Relaxed structures: Fr2CrSe2

In Fr2CrSe2, one Cr atom in 6 was replaced by Li, In or Bi. All runs used one cell of 30 atoms, in which the atoms and the lattice relaxed.

Li substituting for Cr in Fr2CrSe2 (Ibam), 1 in 6, spin-polarized, relaxed in PBEsol:
{"group": "C2", "cell": {"a": 10.045, "b": 14.494, "c": 15.348, "beta": 102.9}, "sites": [["Cr", "2b", 0, 0.2474, 0.5], ["Cr", "4c", 0.1662, 0.2492, 0.334], ["Cr", "4c", 0.1682, 0.7514, 0.8312], ["Fr", "4c", 0.0213, 0.4024, 0.1367], ["Fr", "4c", 0.0254, 0.5979, 0.637], ["Fr", "4c", 0.1362, 0.8967, 0.184], ["Fr", "4c", 0.1439, 0.098, 0.6969], ["Fr", "4c", 0.1916, 0.8971, 0.4668], ["Fr", "4c", 0.2042, 0.1077, 0.9708], ["Li", "2a", 0, 0.7519, 0], ["Se", "4c", 0.0268, 0.6558, 0.1478], ["Se", "4c", 0.0285, 0.3416, 0.6386], ["Se", "4c", 0.1392, 0.8417, 0.6909], ["Se", "4c", 0.1406, 0.1563, 0.1967], ["Se", "4c", 0.1934, 0.1538, 0.4717], ["Se", "4c", 0.2019, 0.8507, 0.9659]]}

In substituting for Cr in Fr2CrSe2 (Ibam), 1 in 6, spin-polarized, relaxed in PBEsol:
{"group": "C2", "cell": {"a": 10.089, "b": 14.619, "c": 15.452, "beta": 103.0}, "sites": [["Cr", "2b", 0, 0.2511, 0.5], ["Cr", "4c", 0.1661, 0.2497, 0.3333], ["Cr", "4c", 0.173, 0.7493, 0.8272], ["Fr", "4c", 0.0269, 0.6037, 0.6363], ["Fr", "4c", 0.0283, 0.3967, 0.1415], ["Fr", "4c", 0.1391, 0.1016, 0.6922], ["Fr", "4c", 0.1402, 0.8982, 0.2003], ["Fr", "4c", 0.19, 0.1017, 0.9726], ["Fr", "4c", 0.1935, 0.8984, 0.4718], ["In", "2a", 0, 0.7505, 0], ["Se", "4c", 0.0249, 0.3468, 0.6377], ["Se", "4c", 0.0319, 0.6526, 0.1439], ["Se", "4c", 0.1349, 0.1509, 0.1973], ["Se", "4c", 0.1419, 0.8474, 0.6911], ["Se", "4c", 0.1917, 0.1547, 0.4708], ["Se", "4c", 0.203, 0.8477, 0.9733]]}

Bi substituting for Cr in Fr2CrSe2 (Ibam), 1 in 6, spin-polarized, relaxed in PBEsol:
{"group": "C2", "cell": {"a": 10.151, "b": 14.575, "c": 15.481, "beta": 101.87}, "sites": [["Bi", "2a", 0, 0.7521, 0], ["Cr", "2b", 0, 0.2475, 0.5], ["Cr", "4c", 0.1614, 0.7503, 0.8358], ["Cr", "4c", 0.1667, 0.2475, 0.3322], ["Fr", "4c", 0.0264, 0.6028, 0.6339], ["Fr", "4c", 0.0275, 0.3999, 0.145], ["Fr", "4c", 0.132, 0.0956, 0.6902], ["Fr", "4c", 0.1479, 0.9006, 0.2057], ["Fr", "4c", 0.1811, 0.1074, 0.9662], ["Fr", "4c", 0.195, 0.8946, 0.4755], ["Se", "4c", 0.0241, 0.3428, 0.6363], ["Se", "4c", 0.049, 0.6514, 0.1597], ["Se", "4c", 0.1382, 0.8417, 0.693], ["Se", "4c", 0.1429, 0.154, 0.1941], ["Se", "4c", 0.1909, 0.1524, 0.4697], ["Se", "4c", 0.2174, 0.8593, 0.9721]]}
